Relaxed point defects in Pb5Zr4TiO15 (Cm)

Each is one defect in a periodic cell, named by the atoms that it adds and removes. Nearby atoms may have rearranged, and its site needn't be the most stable one. Unless it was free, the lattice is the bulk crystal's, which may come from another functional.

Sb in place of one Ti atom (O75Pb25SbTi4Zr20, charge +1), loosely relaxed in r2SCAN:
125
Lattice="-2.9797 -8.7986 -0.0044 -8.939 2.9329 -0.0131 -2.6842 -2.9329 -20.5685" pbc="T T T"
Pb -8.605 -8.838 -20.504
Pb -5.623 -5.863 -20.489
O -12.229 -8.791 -20.356
O -6.207 -8.82 -20.326
O -9.256 -5.807 -20.343
O -12.154 -2.979 -20.329
O -6.281 -2.939 -20.331
Zr -11.996 -8.792 -18.331
Zr -5.995 -8.831 -18.28
Zr -9.003 -5.848 -18.313
Zr -11.958 -2.931 -18.28
Zr -6.005 -2.937 -18.289
O -7.731 -10.139 -18.224
O -7.686 -7.391 -18.197
O -4.73 -4.51 -18.215
O -7.724 -4.284 -18.167
O -13.612 -7.4 -18.076
O -10.647 -7.275 -18.131
O -4.721 -7.251 -18.149
O -10.662 -4.48 -18.068
O -7.684 -1.527 -18.143
O -10.6 -1.447 -18.046
Pb -8.779 -8.729 -16.487
Pb -8.775 -2.868 -16.486
Pb -11.678 -5.932 -16.381
Pb -5.747 -5.91 -16.426
O -6.357 -8.727 -16.153
Pb -2.682 -2.955 -16.231
O -6.284 -2.931 -16.162
O -9.239 -5.959 -16.134
O -3.37 -5.859 -16.134
O -9.208 -0.002 -16.124
Zr -6.119 -2.944 -14.159
O -4.822 -10.361 -14.098
Zr -6.095 -8.767 -14.136
Zr -9.055 -5.889 -14.11
Zr -12.026 -2.963 -14.13
O -10.767 -1.357 -14.075
Zr -9.037 0.002 -14.082
O -4.792 -7.224 -13.967
O -10.673 -4.448 -13.957
O -7.764 -7.442 -13.874
O -10.737 -7.237 -13.924
O -7.69 -4.385 -13.896
O -4.724 -4.42 -13.889
O -7.719 -1.531 -13.881
O -4.735 -1.451 -13.869
Pb -3.026 -2.896 -12.389
Pb -8.794 -8.878 -12.185
Pb -5.813 -5.821 -12.227
Pb -11.714 -5.824 -12.107
Pb -8.75 -3.006 -12.142
O -9.451 0.073 -11.986
O -6.318 -8.878 -11.925
O -9.346 -5.835 -11.897
O -3.368 -5.84 -11.926
O -6.359 -2.988 -11.91
Ti -6.027 -8.803 -10.099
Ti -8.908 -5.92 -10.08
Ti -3.013 -5.745 -10.096
Ti -5.969 -3.024 -10.089
Sb -9.255 0.035 -10.073
O -7.804 -7.39 -10.009
O -4.875 -7.412 -9.957
O -10.946 -7.276 -10.023
O -7.798 -4.445 -9.99
O -4.82 -4.445 -9.987
O -10.841 -4.287 -10.002
O -4.893 -1.522 -10.008
O -10.787 -1.37 -10.002
O -7.968 -1.445 -10.01
O -1.869 -1.521 -9.907
Pb -11.827 -5.735 -8.377
Pb -8.851 -2.965 -8.363
Pb -5.916 -0.116 -8.382
Pb -5.818 -5.898 -8.291
O -9.413 -5.867 -8.172
O -6.447 -2.907 -8.153
O -6.483 -8.912 -8.133
O -3.444 -5.864 -8.134
Pb -3 -2.767 -8.104
O -9.438 -0.007 -8.104
Zr -6.212 -8.769 -6.08
Zr -9.194 -5.903 -6.118
Zr -3.195 -5.865 -6.08
Zr -6.231 -2.93 -6.091
O -4.918 -7.223 -6.007
O -4.897 -4.464 -5.976
O -1.992 -1.592 -6.034
O -4.921 -1.39 -5.951
Zr -9.168 -0.003 -6.045
O -7.864 -7.412 -5.905
O -10.849 -7.255 -5.907
O -10.822 -4.459 -5.948
O -7.871 -4.352 -5.943
O -7.887 -1.552 -5.919
O -10.87 -1.371 -5.918
Pb -5.93 -5.811 -4.227
Pb -8.901 -3.047 -4.168
Pb -2.96 -2.908 -4.188
Pb -11.824 -5.853 -4.111
Pb -5.891 -0.031 -4.139
O -3.54 -5.865 -3.956
O -9.446 -5.807 -3.954
O -6.469 -2.995 -3.952
O -9.517 0.098 -3.959
O -3.471 -0.071 -3.948
Zr -9.21 -5.875 -1.901
Zr -3.284 -5.836 -1.918
Zr -6.245 -2.951 -1.905
Zr -9.238 0 -1.924
Zr -3.264 -0.007 -1.896
O -7.919 -7.415 -1.802
O -10.932 -4.48 -1.817
O -7.973 -4.273 -1.791
O -1.956 -4.318 -1.76
O -7.918 -1.524 -1.802
O -4.969 -1.376 -1.796
O -7.957 1.585 -1.832
O -4.915 -7.291 -1.698
O -4.961 -4.499 -1.742
O -1.945 -1.526 -1.667
Pb -3.042 -8.761 -0.102
Pb -8.971 -2.879 -0.059
Pb -5.962 -0.034 -0.01

Sb in place of one Ti atom (O75Pb25SbTi4Zr20, charge -1), relaxed in r2SCAN:
125
Lattice="-2.9797 -8.7986 -0.0044 -8.939 2.9329 -0.0131 -2.6842 -2.9329 -20.5685" pbc="T T T"
Pb -5.693 -5.727 -20.565
Pb -8.64 -8.823 -20.536
Pb -11.623 -5.964 -20.499
Pb -8.608 -2.998 -20.451
O -6.151 -8.865 -20.317
O -12.288 -8.637 -20.342
O -9.256 -5.795 -20.329
O -12.224 -2.976 -20.334
O -6.233 -3.047 -20.308
Zr -12.007 -8.791 -18.325
Zr -6.001 -8.798 -18.285
O -7.688 -7.425 -18.262
O -10.723 -7.191 -18.259
Zr -8.979 -5.874 -18.289
Zr -11.973 -2.901 -18.303
Zr -5.988 -2.942 -18.273
O -7.706 -1.539 -18.304
O -7.678 -10.19 -18.182
O -4.735 -4.521 -18.168
O -7.73 -4.279 -18.182
O -10.631 -1.404 -18.194
O -10.628 -4.428 -18.078
O -13.608 -7.366 -17.963
O -4.625 -7.329 -18.017
Pb -11.771 -5.81 -16.473
Pb -8.798 -2.868 -16.502
Pb -8.727 -8.772 -16.413
Pb -5.644 -5.918 -16.25
O -6.421 -8.712 -16.162
O -9.224 -6.004 -16.188
O -12.205 -2.89 -16.16
Pb -2.698 -2.894 -16.225
O -6.357 -2.805 -16.185
O -9.171 -0.146 -16.164
O -4.817 -10.348 -14.311
Zr -9.05 -5.866 -14.172
Zr -6.099 -2.952 -14.171
Zr -6.056 -8.754 -14.139
O -4.731 -7.251 -14.15
O -4.748 -4.463 -14.111
O -10.649 -4.442 -14.055
O -7.727 -4.33 -14.071
Zr -11.985 -2.939 -14.118
Zr -9.023 -0.005 -14.119
O -10.707 -1.363 -13.988
O -4.765 -1.41 -13.963
O -7.766 -7.449 -13.936
O -10.697 -7.249 -13.935
O -7.668 -1.478 -13.753
Pb -8.803 -8.849 -12.309
Pb -2.941 -2.852 -12.306
Pb -11.712 -5.857 -12.184
Pb -5.806 -5.701 -12.12
Pb -8.705 -3.103 -12.103
O -9.558 0.408 -12.124
O -6.248 -8.918 -11.979
O -9.258 -5.8 -11.981
O -3.417 -5.812 -11.987
O -6.238 -3.237 -12.013
Ti -6.029 -8.789 -10.115
O -10.823 -6.906 -10.114
Ti -8.979 -6.078 -10.127
Ti -3.108 -5.643 -10.111
Ti -6.028 -2.949 -10.12
O -7.652 -2.008 -10.125
O -10.973 -1.256 -10.125
Sb -9.138 0.135 -10.111
O -7.838 -7.523 -10.049
O -4.891 -7.403 -9.966
O -7.792 -4.646 -9.959
O -4.91 -4.598 -10.033
O -4.813 -1.579 -10.028
O -10.819 -4.105 -9.947
O -1.825 -1.425 -9.883
Pb -8.862 -3.157 -8.479
Pb -11.844 -5.581 -8.436
Pb -5.904 -5.786 -8.325
Pb -5.808 -0.17 -8.297
Pb -2.965 -2.766 -8.17
O -6.487 -8.922 -8.12
O -9.385 -5.835 -8.143
O -3.445 -5.78 -8.096
O -6.294 -3.101 -8.109
O -9.562 0.006 -7.974
Zr -9.214 -5.888 -6.115
Zr -3.224 -5.862 -6.059
Zr -6.227 -2.968 -6.078
Zr -6.192 -8.769 -6.041
O -7.912 -7.443 -5.977
O -4.967 -1.366 -5.976
Zr -9.195 -0.006 -6.015
O -4.896 -7.251 -5.949
O -10.851 -4.48 -5.914
O -4.874 -4.469 -5.862
O -7.897 -4.331 -5.935
O -1.996 -1.582 -5.929
O -10.8 -7.309 -5.833
O -7.824 -1.512 -5.793
O -10.816 -1.445 -5.737
Pb -6.039 -0.007 -4.31
Pb -8.923 -3.002 -4.179
Pb -11.838 -5.861 -4.079
Pb -5.915 -5.793 -4.14
Pb -2.931 -2.95 -4.088
O -9.416 -5.856 -3.922
O -3.571 -5.9 -3.911
O -6.453 -3.072 -3.921
O -3.514 0.008 -3.941
O -9.509 0.145 -3.892
Zr -9.226 -5.891 -1.881
Zr -3.274 -5.84 -1.886
O -10.948 -4.495 -1.865
O -2.01 -4.268 -1.851
Zr -6.267 -2.93 -1.898
O -7.918 -1.551 -1.854
Zr -9.219 -0.03 -1.879
Zr -3.314 0.011 -1.92
O -7.941 1.562 -1.751
O -4.935 -7.292 -1.679
O -4.985 -4.521 -1.706
O -7.941 -4.326 -1.693
O -1.952 -1.494 -1.676
O -4.916 -1.431 -1.723
O -7.892 -7.384 -1.63
Pb -3.092 -8.752 -0.109

Sb in place of one Ti atom (O75Pb25SbTi4Zr20, atomic moments summing to 0.9 μB), loosely relaxed in r2SCAN:
125
Lattice="-2.9797 -8.7986 -0.0044 -8.939 2.9329 -0.0131 -2.6842 -2.9329 -20.5685" pbc="T T T"
Pb -8.636 -8.844 -20.552
Pb -5.686 -5.72 -20.565
Pb -11.633 -5.976 -20.517
O -12.27 -8.663 -20.353
Pb -8.588 -3.006 -20.442
O -6.159 -8.864 -20.323
O -9.274 -5.789 -20.336
O -12.187 -2.996 -20.342
O -6.225 -3 -20.31
Zr -12.01 -8.795 -18.332
Zr -6.004 -8.812 -18.289
O -10.731 -7.185 -18.254
Zr -8.987 -5.877 -18.29
Zr -11.977 -2.911 -18.308
Zr -5.983 -2.941 -18.268
O -7.702 -1.539 -18.257
O -7.672 -10.191 -18.157
O -7.682 -7.418 -18.23
O -4.738 -4.533 -18.202
O -7.743 -4.273 -18.221
O -10.631 -4.428 -18.052
O -10.627 -1.415 -18.14
O -13.605 -7.372 -17.989
O -4.625 -7.334 -18.013
Pb -11.784 -5.842 -16.491
Pb -8.808 -2.872 -16.523
Pb -8.701 -8.762 -16.384
Pb -5.667 -5.945 -16.281
O -9.222 -5.983 -16.177
O -6.335 -2.887 -16.177
Pb -2.69 -2.935 -16.224
O -9.185 -0.096 -16.159
O -6.382 -8.715 -16.142
O -3.304 -5.803 -16.13
O -4.799 -10.354 -14.161
Zr -9.061 -5.877 -14.162
Zr -6.111 -2.941 -14.165
Zr -6.061 -8.762 -14.111
O -4.765 -7.221 -14.088
Zr -12.002 -2.947 -14.11
Zr -9.014 -0.018 -14.127
O -10.666 -4.452 -13.984
O -7.708 -4.369 -13.976
O -4.742 -4.438 -13.987
O -10.733 -1.358 -14.027
O -4.756 -1.419 -13.951
O -7.774 -7.451 -13.941
O -10.706 -7.26 -13.919
O -7.684 -1.509 -13.839
Pb -8.795 -8.842 -12.27
Pb -2.927 -2.876 -12.316
Pb -5.806 -5.698 -12.159
Pb -11.694 -5.888 -12.144
Pb -8.746 -3.087 -12.124
O -6.294 -8.875 -11.959
O -9.301 -5.846 -11.953
O -3.407 -5.795 -11.955
O -6.318 -3.09 -11.954
O -9.452 0.168 -12.049
Ti -6.016 -8.747 -10.108
O -10.787 -7.145 -10.061
Ti -8.963 -6.021 -10.11
Ti -3.066 -5.728 -10.099
Ti -6.033 -2.931 -10.098
O -7.846 -1.655 -10.094
O -10.838 -1.369 -10.052
Sb -9.103 -0.007 -10.091
O -7.794 -7.429 -10.019
O -4.871 -7.35 -9.976
O -7.865 -4.493 -10.01
O -4.897 -4.456 -9.991
O -10.869 -4.247 -10.007
O -4.875 -1.533 -10.001
O -1.872 -1.434 -9.897
Pb -11.845 -5.708 -8.424
Pb -8.882 -3.104 -8.421
Pb -5.854 -5.811 -8.308
Pb -5.825 -0.085 -8.284
O -9.399 -5.83 -8.152
Pb -2.956 -2.734 -8.211
O -6.474 -8.886 -8.13
O -3.447 -5.836 -8.122
O -6.449 -2.98 -8.134
O -9.422 -0.048 -8.052
Zr -6.184 -8.777 -6.056
Zr -9.208 -5.871 -6.111
Zr -3.212 -5.876 -6.076
Zr -6.23 -2.952 -6.091
O -7.9 -7.432 -5.982
O -4.9 -7.243 -5.964
O -4.896 -4.476 -5.973
O -7.901 -4.318 -5.952
O -1.965 -1.585 -6.032
O -4.951 -1.373 -6
Zr -9.188 -0.017 -6.03
O -10.866 -4.499 -5.939
O -7.816 -1.5 -5.762
O -10.819 -1.432 -5.815
O -7.82 1.483 -5.839
Pb -6.029 -0.001 -4.325
Pb -5.923 -5.776 -4.179
Pb -11.834 -5.902 -4.087
Pb -8.886 -3.004 -4.12
Pb -2.935 -2.978 -4.117
O -3.485 -0.035 -3.959
O -9.416 -5.852 -3.938
O -3.572 -5.819 -3.939
O -6.425 -3.096 -3.935
O -9.526 0.152 -3.922
Zr -9.222 -5.9 -1.891
Zr -3.276 -5.832 -1.902
O -10.939 -4.476 -1.869
O -2.015 -4.252 -1.868
Zr -6.255 -2.932 -1.895
O -7.916 -1.554 -1.92
Zr -9.219 -0.03 -1.89
Zr -3.306 0.008 -1.936
O -7.953 1.577 -1.801
O -7.88 -7.386 -1.676
O -4.921 -7.292 -1.703
O -4.987 -4.522 -1.697
O -7.949 -4.317 -1.725
O -1.93 -1.481 -1.656
O -4.896 -1.443 -1.705
Pb -3.108 -8.74 -0.142

Li in place of one Pb atom (LiO75Pb24Ti5Zr20, charge -1), loosely relaxed in r2SCAN:
125
Lattice="-2.9797 -8.7986 -0.0044 -8.939 2.9329 -0.0131 -2.6842 -2.9329 -20.5685" pbc="T T T"
Pb -11.623 -0.033 -20.568
O -12.212 -8.793 -20.324
O -6.278 -8.839 -20.316
O -9.234 -5.873 -20.33
O -6.243 -2.952 -20.326
O -12.233 -2.823 -20.329
Zr -11.981 -8.803 -18.286
Zr -6.032 -8.806 -18.288
Zr -9.021 -5.873 -18.305
Zr -11.996 -2.929 -18.302
Zr -6.039 -2.944 -18.287
O -4.747 -7.236 -18.159
O -7.72 -10.184 -18.118
O -13.66 -7.408 -18.124
O -7.711 -7.413 -18.128
O -10.685 -7.254 -18.104
O -10.691 -4.47 -18.138
O -4.722 -4.465 -18.075
O -7.719 -4.318 -18.125
O -7.696 -1.539 -18.11
O -10.693 -1.376 -18.124
Pb -8.718 -8.809 -16.383
Pb -11.684 -5.856 -16.378
Pb -5.737 -5.867 -16.372
Pb -8.719 -2.953 -16.374
Pb -2.754 -2.935 -16.362
O -6.311 -8.793 -16.13
O -3.343 -5.887 -16.122
O -9.297 -5.844 -16.132
O -6.326 -2.935 -16.123
O -9.295 0.001 -16.126
Zr -6.087 -8.798 -14.097
Zr -9.066 -5.866 -14.103
Zr -12.049 -2.933 -14.103
Zr -6.089 -2.935 -14.095
Zr -9.065 -0.002 -14.095
O -7.773 -4.307 -13.953
O -10.746 -1.383 -13.958
O -4.777 -10.337 -13.929
O -7.752 -7.399 -13.932
O -4.782 -7.254 -13.929
O -10.742 -7.249 -13.946
O -10.735 -4.466 -13.943
O -4.779 -4.473 -13.934
O -7.75 -1.531 -13.925
O -4.786 -1.385 -13.95
Pb -8.782 -8.8 -12.169
Pb -11.756 -5.856 -12.169
Pb -5.793 -5.866 -12.15
Pb -8.78 -2.933 -12.16
Pb -2.817 -2.921 -12.154
O -6.391 -8.819 -11.931
O -3.397 -5.864 -11.912
O -9.359 -5.842 -11.936
O -6.386 -2.947 -11.922
O -9.373 -0.006 -11.927
Ti -6.005 -8.814 -10.089
Ti -8.982 -5.866 -10.091
Ti -3.033 -5.89 -10.063
Ti -6.013 -2.956 -10.076
Ti -8.976 0.029 -10.082
O -4.884 -7.352 -10.016
O -10.829 -7.313 -10.034
O -7.863 -7.323 -10.022
O -10.837 -4.397 -9.993
O -7.866 -4.396 -9.999
O -4.89 -4.402 -9.985
O -10.842 -1.494 -9.954
O -4.894 -1.482 -9.997
O -1.903 -1.469 -10.008
O -7.856 -1.43 -9.987
Pb -5.886 -0.057 -8.362
Pb -11.822 -5.891 -8.315
Pb -5.866 -5.911 -8.318
Pb -2.848 -2.977 -8.305
Pb -8.864 -2.916 -8.334
O -6.452 -8.786 -8.149
O -9.42 -5.876 -8.14
O -3.51 -5.903 -8.133
O -6.459 -2.912 -8.132
O -9.403 0.093 -8.148
O -10.747 -1.465 -6.207
Zr -6.199 -8.846 -6.104
Zr -9.182 -5.869 -6.103
Zr -3.201 -5.788 -6.076
Zr -6.19 -2.927 -6.088
O -4.919 -7.271 -5.95
O -10.878 -4.477 -5.97
O -4.937 -4.516 -5.977
O -7.91 -4.275 -5.963
O -4.978 -1.304 -6.031
Zr -9.232 0.01 -6.045
O -10.822 -7.256 -5.948
O -7.854 -1.51 -5.908
O -1.871 -1.502 -5.885
O -7.809 -7.336 -5.835
Pb -5.93 -5.915 -4.276
Pb -11.867 -5.75 -4.251
Pb -8.9 -2.894 -4.235
Pb -5.94 -0.017 -4.242
O -3.485 -5.955 -3.959
O -9.483 -5.81 -3.952
O -6.492 -2.927 -3.954
Li -2.303 -1.963 -3.959
O -3.478 -0.137 -3.945
O -9.462 -0.013 -3.95
Zr -9.257 -5.877 -1.925
Zr -3.285 -5.866 -1.931
Zr -6.256 -2.956 -1.922
O -2.043 -1.62 -1.889
Zr -9.259 -0.02 -1.948
Zr -3.304 -0.014 -1.905
O -7.946 -7.423 -1.788
O -4.968 -7.274 -1.753
O -10.929 -4.494 -1.75
O -7.946 -4.326 -1.752
O -4.924 -4.474 -1.721
O -7.927 -1.546 -1.74
O -4.994 -1.384 -1.719
O -7.933 1.518 -1.728
O -1.901 -4.419 -1.598
Pb -8.995 -2.946 -0.07
Pb -5.957 -5.89 -0.011
Pb -3 -2.974 -0.034
Pb -6.004 -0.03 -0.042

Li in place of one Pb atom (LiO75Pb24Ti5Zr20, charge +1), loosely relaxed in r2SCAN:
125
Lattice="-2.9797 -8.7986 -0.0044 -8.939 2.9329 -0.0131 -2.6842 -2.9329 -20.5685" pbc="T T T"
Pb -11.602 -6.005 -20.499
Pb -8.597 -2.969 -20.497
O -12.268 -8.679 -20.365
O -6.19 -8.913 -20.326
O -9.229 -5.857 -20.316
O -6.153 -3.038 -20.311
O -12.226 -2.882 -20.345
Zr -11.987 -8.796 -18.327
Zr -6.006 -8.773 -18.291
O -10.762 -7.161 -18.279
Zr -8.985 -5.918 -18.273
Zr -6.026 -2.963 -18.274
Zr -11.999 -2.917 -18.327
O -7.717 -1.582 -18.331
O -7.724 -7.493 -18.239
O -10.685 -1.354 -18.175
O -13.645 -7.403 -18.053
O -4.629 -7.3 -18.06
O -10.613 -4.403 -18.102
O -7.681 -4.349 -18.125
O -7.593 -10.294 -17.99
O -4.618 -4.405 -17.959
Pb -3.006 -2.92 -16.584
Pb -11.763 -5.718 -16.471
Pb -8.779 -2.951 -16.49
Pb -8.655 -8.855 -16.266
O -9.031 -0.13 -16.198
O -6.303 -8.706 -16.12
Pb -5.625 -5.956 -16.133
O -9.315 -5.946 -16.14
O -12.153 -2.97 -16.086
O -6.4 -2.794 -16.124
Zr -9.095 0.003 -14.275
Zr -6.034 -8.843 -14.077
Zr -9.087 -5.878 -14.117
O -4.756 -4.449 -14.064
Zr -6.106 -2.93 -14.105
O -4.699 -10.35 -14.006
O -7.761 -7.409 -13.957
O -4.787 -7.206 -14.016
O -7.77 -4.324 -14.005
Zr -11.952 -2.844 -14.044
O -4.782 -1.373 -14.023
O -10.718 -4.462 -13.909
O -10.713 -7.354 -13.729
O -10.605 -1.351 -13.705
O -7.712 -1.442 -13.69
Li -2.612 -2.807 -12.697
Pb -8.951 -8.8 -12.327
Pb -5.81 -5.845 -12.237
Pb -8.794 -2.998 -12.17
Pb -11.761 -5.811 -12.116
O -6.309 -8.801 -11.966
O -9.291 -5.854 -11.905
O -3.449 -5.848 -11.93
O -6.319 -3.088 -11.935
O -10.278 0.737 -11.3
Ti -6.191 -8.623 -10.157
O -7.969 -1.426 -10.19
O -10.821 -7.347 -10.065
Ti -8.946 -5.928 -10.087
Ti -3.05 -5.804 -10.096
Ti -5.96 -2.983 -10.113
O -1.87 -1.532 -10.063
O -7.766 -7.385 -9.976
O -4.935 -7.337 -10.012
O -7.841 -4.453 -9.969
O -10.869 -4.37 -10.036
O -4.882 -1.516 -10.017
O -4.787 -4.388 -9.876
O -10.803 -1.52 -9.892
Ti -9.016 0.046 -9.932
Pb -11.845 -5.728 -8.369
Pb -8.912 -2.977 -8.439
Pb -3.019 -2.987 -8.387
Pb -5.856 -0.172 -8.281
O -6.355 -8.981 -8.182
Pb -5.84 -5.871 -8.234
O -9.47 -5.847 -8.172
O -6.49 -2.826 -8.178
O -3.462 -5.979 -8.12
O -9.355 0.02 -8.101
Zr -6.179 -8.847 -6.109
Zr -9.188 -5.879 -6.128
Zr -3.205 -5.871 -6.065
O -4.924 -4.505 -6.091
Zr -6.228 -2.959 -6.114
O -7.869 -7.422 -6.036
O -4.935 -7.251 -5.967
O -10.883 -4.524 -5.951
O -7.899 -4.315 -5.988
O -10.84 -1.409 -5.967
O -4.938 -1.375 -6.028
Zr -9.198 -0.017 -6.05
O -7.82 1.48 -5.857
O -7.841 -1.525 -5.844
O -1.863 -1.525 -5.85
Pb -5.989 0.027 -4.317
Pb -11.85 -5.924 -4.162
Pb -5.941 -5.899 -4.234
Pb -8.866 -2.941 -4.162
O -9.392 -5.896 -3.966
O -3.566 -5.805 -3.963
O -6.433 -3.028 -3.96
Pb -2.889 -2.933 -4.04
O -3.544 0.026 -3.973
O -9.47 -0.04 -3.924
Zr -9.224 -5.895 -1.93
Zr -3.272 -5.88 -1.917
O -10.909 -4.484 -1.875
Zr -6.258 -2.932 -1.916
O -1.996 -1.554 -1.853
Zr -9.205 -0.037 -1.874
Zr -3.293 0.024 -1.946
O -4.969 -7.23 -1.81
O -2.014 -4.285 -1.817
O -7.901 -1.564 -1.826
O -7.942 1.555 -1.792
O -7.925 -7.43 -1.662
O -7.894 -4.362 -1.725
O -4.89 -1.449 -1.702
O -4.91 -4.45 -1.638
Pb -3.017 -8.766 -0.054
Pb -3.095 -2.853 -0.15
Pb -5.96 -5.82 -0.013

Li in place of one Pb atom (LiO75Pb24Ti5Zr20, charge +3), loosely relaxed in r2SCAN:
125
Lattice="-2.9797 -8.7986 -0.0044 -8.939 2.9329 -0.0131 -2.6842 -2.9329 -20.5685" pbc="T T T"
Pb -8.613 -8.929 -20.524
Pb -5.573 -5.924 -20.424
O -12.132 -8.903 -20.324
O -6.275 -8.782 -20.317
O -9.188 -5.854 -20.341
O -12.076 -2.958 -20.282
O -6.282 -2.798 -20.323
Zr -6.012 -8.818 -18.263
Zr -11.957 -8.748 -18.3
Zr -8.986 -5.855 -18.324
Zr -11.962 -2.93 -18.25
Zr -6.031 -2.93 -18.278
O -7.732 -10.127 -18.158
O -13.644 -7.441 -18.175
O -4.696 -7.246 -18.201
O -4.708 -4.482 -18.212
O -10.604 -7.255 -18.087
O -7.624 -7.337 -18.089
O -7.692 -4.29 -18.146
O -10.613 -4.448 -17.971
O -7.641 -1.481 -17.935
O -10.568 -1.445 -17.895
Pb -8.855 -8.74 -16.463
Pb -5.829 -5.859 -16.485
Pb -8.846 -2.862 -16.441
Pb -11.649 -5.831 -16.334
Pb -2.65 -2.942 -16.298
O -6.183 -8.737 -16.087
O -12.171 -8.583 -16.061
O -3.451 -5.865 -16.064
O -6.175 -3.109 -16.083
O -9.188 -5.975 -15.963
O -10.678 -1.393 -14.206
O -4.974 -1.122 -14.158
Zr -6.032 -8.874 -14.095
O -10.778 -4.546 -14.058
Zr -6.103 -2.864 -14.126
Zr -12.011 -2.838 -14.084
O -7.913 -1.798 -14.144
Zr -9.054 -0.067 -14.04
Zr -9.076 -5.834 -13.949
O -13.518 -7.297 -13.839
O -10.163 -7.76 -13.655
O -4.804 -7.249 -13.667
O -4.796 -4.477 -13.672
O -7.465 -7.19 -13.354
O -7.492 -4.495 -13.403
Pb -8.713 -8.784 -12.303
Pb -5.847 -5.833 -12.276
Pb -12.025 -5.569 -12.059
Pb -8.836 -2.831 -12.071
O -6.567 -9.356 -11.995
Li -2.224 -2.158 -11.973
O -6.375 -2.111 -11.962
O -3.193 -6.008 -11.869
O -9.656 -5.689 -11.943
O -9.309 -0.204 -11.915
O -5.47 -7.227 -10.566
O -5.367 -4.404 -10.584
O -8.326 -7.651 -10.442
Ti -6.215 -8.991 -10.154
Ti -9.295 -5.89 -10.158
O -8.06 -4.563 -10.052
Ti -6.075 -2.707 -10.097
O -1.898 -1.396 -10.066
Ti -9.004 -0.067 -10.077
O -10.969 -7.355 -10.013
Ti -2.839 -5.857 -10.042
O -10.631 -1.555 -9.875
O -10.878 -4.504 -9.844
O -7.763 -1.484 -9.837
O -4.76 -1.542 -9.804
Pb -6.09 -5.78 -8.672
O -3.702 -5.764 -8.318
Pb -6.023 0.138 -8.296
O -6.488 -8.573 -8.242
Pb -11.931 -6.124 -8.156
O -6.371 -3.16 -8.212
Pb -8.83 -3.011 -8.213
Pb -2.842 -2.952 -8.165
O -9.381 -6.153 -8.148
O -9.429 0.123 -8.129
Zr -6.25 -8.747 -6.165
Zr -3.29 -5.895 -6.21
O -10.884 -4.473 -6.152
O -1.986 -4.312 -6.151
O -7.845 -1.56 -6.163
Zr -9.201 -5.903 -6.079
Zr -6.208 -2.964 -6.112
O -1.998 -1.561 -6.098
O -10.939 -7.229 -5.978
O -7.893 -4.348 -6.002
O -4.852 -1.464 -5.965
Zr -9.175 -0.069 -6.045
O -7.918 -7.455 -5.876
O -4.881 -7.286 -5.93
O -4.851 -4.46 -5.826
Pb -3.087 -2.869 -4.373
Pb -11.936 -5.739 -4.237
Pb -5.846 -5.86 -4.116
Pb -8.887 -3.106 -4.068
Pb -5.846 -0.1 -4.074
O -3.392 -5.976 -3.986
O -9.531 -5.694 -3.974
O -6.512 -2.905 -3.976
O -3.448 -0.114 -3.963
O -9.528 -0.031 -3.99
Zr -9.249 0.014 -1.964
O -7.937 -7.425 -1.91
Zr -9.241 -5.884 -1.913
Zr -3.258 -5.848 -1.923
O -4.945 -4.516 -1.906
O -8.001 -4.246 -1.876
Zr -6.238 -2.965 -1.896
Zr -3.251 -0.041 -1.908
O -4.912 -7.292 -1.758
O -7.895 -1.498 -1.765
O -4.96 -1.379 -1.806
O -7.934 1.563 -1.812
O -10.899 -4.469 -1.676
O -1.876 -4.389 -1.629
O -1.919 -1.537 -1.63
Pb -9.028 -2.826 -0.123
Pb -6.011 0 -0.089
Pb -0.044 0.003 -0.061
